Relaxed structures: P63/mmc Mg(10-11) on I4/mcm BaTe2(101)

7 cells of Mg(10-11) on 3 of BaTe2(101), with [10-1-2] along [10-1]; the film is strained by −1.7% and −2.7% in the plane and +1.6% along its normal. The learned potential PET-MAD placed the film on the substrate, for up to three pairs of terminations. DFT then relaxed up to 6 Å on each side of the interface, with the rest of the substrate held and the rest of the film rigid, and the same atoms of each slab alone.

The interface (Ba24Mg70Te48), relaxed in r2SCAN+rVV10:
142
Lattice="-9.7266 6.1039 0 -0.8824 -12.2078 0 0 0 48" pbc="T T F"
Te -3.507 -6.352 7.381
Te -6.455 -0.248 7.381
Te -9.403 5.856 7.381
Ba -3.322 -10.136 8.11
Ba -6.27 -4.032 8.11
Ba -9.218 2.072 8.11
Te -5.899 -7.662 8.529
Te -8.847 -1.558 8.529
Te -2.068 -1.558 8.529
Te -1.107 -8.9 10.375
Te -4.054 -2.796 10.375
Te -7.003 3.308 10.375
Ba -10.292 -6.286 10.848
Ba -3.513 -6.286 10.848
Ba -6.461 -0.182 10.848
Te -6.916 -5.294 11.491
Te -9.864 0.81 11.491
Te -3.085 0.81 11.491
Te -3.981 -9.098 13.081
Te -6.929 -2.994 13.081
Te -9.877 3.11 13.081
Ba -0.592 -8.136 13.715
Ba -3.54 -2.033 13.715
Ba -6.488 4.071 13.715
Te -9.71 -5.503 14.349
Te -2.931 -5.503 14.349
Te -5.88 0.601 14.349
Te -5.03 -6.516 15.886
Te -7.979 -0.412 15.886
Te -1.2 -0.413 15.886
Ba -7.37 -3.883 16.52
Ba -0.592 -3.883 16.52
Ba -3.54 2.221 16.52
Te -1.033 -9.025 17.155
Te -3.981 -2.921 17.155
Te -6.929 3.183 17.155
Te -7.811 -6.694 18.692
Te -1.033 -6.694 18.692
Te -3.981 -0.59 18.692
Ba -4.422 -5.733 19.326
Ba -7.37 0.371 19.326
Ba -0.592 0.371 19.326
Te -3.814 -9.203 19.96
Te -6.762 -3.099 19.96
Te -9.71 3.005 19.96
Te -8.861 -4.113 21.497
Te -2.082 -4.113 21.497
Te -5.03 1.991 21.497
Ba -1.474 -7.583 22.131
Ba -4.422 -1.479 22.131
Ba -7.37 4.625 22.131
Te -4.863 -6.621 22.765
Te -7.811 -0.517 22.765
Te -1.033 -0.517 22.765
Te -1.899 -10.294 24.23
Te -4.835 -4.23 24.187
Te -7.765 1.863 24.269
Ba -8.178 -3.401 24.846
Ba -1.44 -3.462 24.894
Ba -4.44 2.552 24.901
Te -1.398 -6.868 25.489
Te -8.009 -6.818 25.622
Te -3.554 -0.736 25.758
Ba -4.839 -6.311 26.819
Ba -1.236 -11.846 27.222
Te -5.629 -1.946 27.238
Ba -8.329 0.216 27.237
Te -9.43 3.281 28.154
Te -2.627 -8.8 28.358
Te -8.561 -3.103 28.605
Te -5.546 2.263 28.616
Te -3.003 -4.545 28.914
Mg -4.729 -0.05 30.109
Mg -6.28 -2.567 30.286
Mg -2.335 -6.895 30.387
Mg -0.612 -4.277 30.429
Mg -4.14 -9.639 30.477
Mg -7.949 -5.187 30.46
Mg -8.802 4.581 30.503
Mg -0.944 -9.675 30.672
Mg -6.609 -7.849 30.72
Mg -8.939 -0.953 30.842
Mg -7.308 1.686 30.798
Mg -4.94 -5.281 30.906
Mg -3.264 -2.581 30.908
Mg -1.71 -0.039 30.965
Mg -6.575 -0.562 32.789
Mg -4.258 -7.534 32.862
Mg -9.918 -5.712 32.885
Mg -8.257 -3.163 32.912
Mg -0.937 -2.291 32.929
Mg -5.004 2.05 32.928
Mg -2.575 -4.922 32.963
Mg -1.141 -7.667 33.182
Mg -5.178 -3.283 33.244
Mg -7.563 3.709 33.213
Mg -2.797 -10.228 33.279
Mg -6.835 -5.872 33.321
Mg -3.569 -0.625 33.306
Mg -9.207 1.097 33.27
Mg -6.121 -8.135 35.35
Mg -4.48 -5.519 35.35
Mg -10.164 -3.775 35.35
Mg -2.838 -2.903 35.35
Mg -8.522 -1.159 35.35
Mg -1.196 -0.287 35.35
Mg -6.88 1.457 35.35
Mg -3.034 -8.248 35.745
Mg -8.718 -6.504 35.745
Mg -1.392 -5.632 35.745
Mg -7.076 -3.888 35.745
Mg -5.435 -1.272 35.745
Mg -3.793 1.344 35.745
Mg -9.477 3.088 35.745
Mg -2.327 -10.512 37.804
Mg -0.686 -7.896 37.804
Mg -6.37 -6.152 37.804
Mg -4.728 -3.536 37.804
Mg -3.087 -0.92 37.804
Mg -8.771 0.824 37.804
Mg -7.129 3.44 37.804
Mg -4.919 -8.883 38.208
Mg -3.277 -6.267 38.208
Mg -8.961 -4.523 38.208
Mg -1.636 -3.651 38.208
Mg -7.32 -1.907 38.208
Mg -5.678 0.709 38.208
Mg -9.721 5.069 38.208
Mg -2.576 -8.529 40.303
Mg -8.26 -6.785 40.303
Mg -0.934 -5.913 40.303
Mg -6.619 -4.169 40.303
Mg -4.977 -1.553 40.303
Mg -3.335 1.063 40.303
Mg -9.02 2.807 40.303
Mg -1.145 -11.251 40.641
Mg -5.187 -6.891 40.641
Mg -3.546 -4.275 40.641
Mg -9.23 -2.531 40.641
Mg -1.904 -1.659 40.641
Mg -7.588 0.085 40.641
Mg -5.947 2.701 40.641

The strained slab of P63/mmc Mg(10-11) alone (Mg70), relaxed in r2SCAN+rVV10:
70
Lattice="-9.7266 6.1039 0 -0.8824 -12.2078 0 0 0 24" pbc="T T F"
Mg -3.766 -9.415 6.85
Mg -2.125 -6.799 6.85
Mg -7.809 -5.055 6.85
Mg -0.483 -4.183 6.85
Mg -6.167 -2.439 6.85
Mg -4.526 0.177 6.85
Mg -8.568 4.537 6.85
Mg -0.694 -9.512 7.182
Mg -6.378 -7.768 7.182
Mg -4.736 -5.152 7.182
Mg -3.094 -2.536 7.182
Mg -8.778 -0.792 7.182
Mg -1.453 0.08 7.182
Mg -7.137 1.824 7.182
Mg -4.041 -7.412 9.306
Mg -9.725 -5.668 9.306
Mg -2.4 -4.796 9.306
Mg -8.084 -3.052 9.306
Mg -0.758 -2.18 9.306
Mg -6.442 -0.436 9.306
Mg -4.8 2.18 9.306
Mg -2.59 -10.144 9.707
Mg -0.948 -7.528 9.707
Mg -6.632 -5.784 9.707
Mg -4.991 -3.168 9.707
Mg -3.349 -0.552 9.707
Mg -9.033 1.191 9.707
Mg -7.391 3.807 9.707
Mg -5.928 -8.044 11.802
Mg -4.287 -5.428 11.802
Mg -9.971 -3.684 11.802
Mg -2.645 -2.812 11.802
Mg -8.329 -1.068 11.802
Mg -1.003 -0.196 11.802
Mg -6.687 1.548 11.802
Mg -2.841 -8.157 12.197
Mg -8.525 -6.413 12.197
Mg -1.199 -5.541 12.197
Mg -6.883 -3.797 12.197
Mg -5.242 -1.181 12.197
Mg -3.6 1.435 12.197
Mg -9.284 3.179 12.197
Mg -2.134 -10.421 14.256
Mg -6.177 -6.061 14.256
Mg -4.535 -3.445 14.256
Mg -10.219 -1.701 14.256
Mg -2.894 -0.829 14.256
Mg -8.578 0.915 14.256
Mg -6.936 3.531 14.256
Mg -4.726 -8.792 14.661
Mg -3.084 -6.176 14.661
Mg -8.768 -4.432 14.661
Mg -1.443 -3.56 14.661
Mg -7.127 -1.816 14.661
Mg -5.485 0.8 14.661
Mg -9.528 5.16 14.661
Mg -2.383 -8.438 16.755
Mg -8.067 -6.694 16.755
Mg -0.741 -5.822 16.755
Mg -6.426 -4.078 16.755
Mg -4.784 -1.462 16.755
Mg -3.142 1.154 16.755
Mg -8.826 2.898 16.755
Mg -0.952 -11.16 17.094
Mg -4.994 -6.8 17.094
Mg -3.353 -4.184 17.094
Mg -9.037 -2.44 17.094
Mg -1.711 -1.568 17.094
Mg -7.395 0.176 17.094
Mg -5.753 2.792 17.094
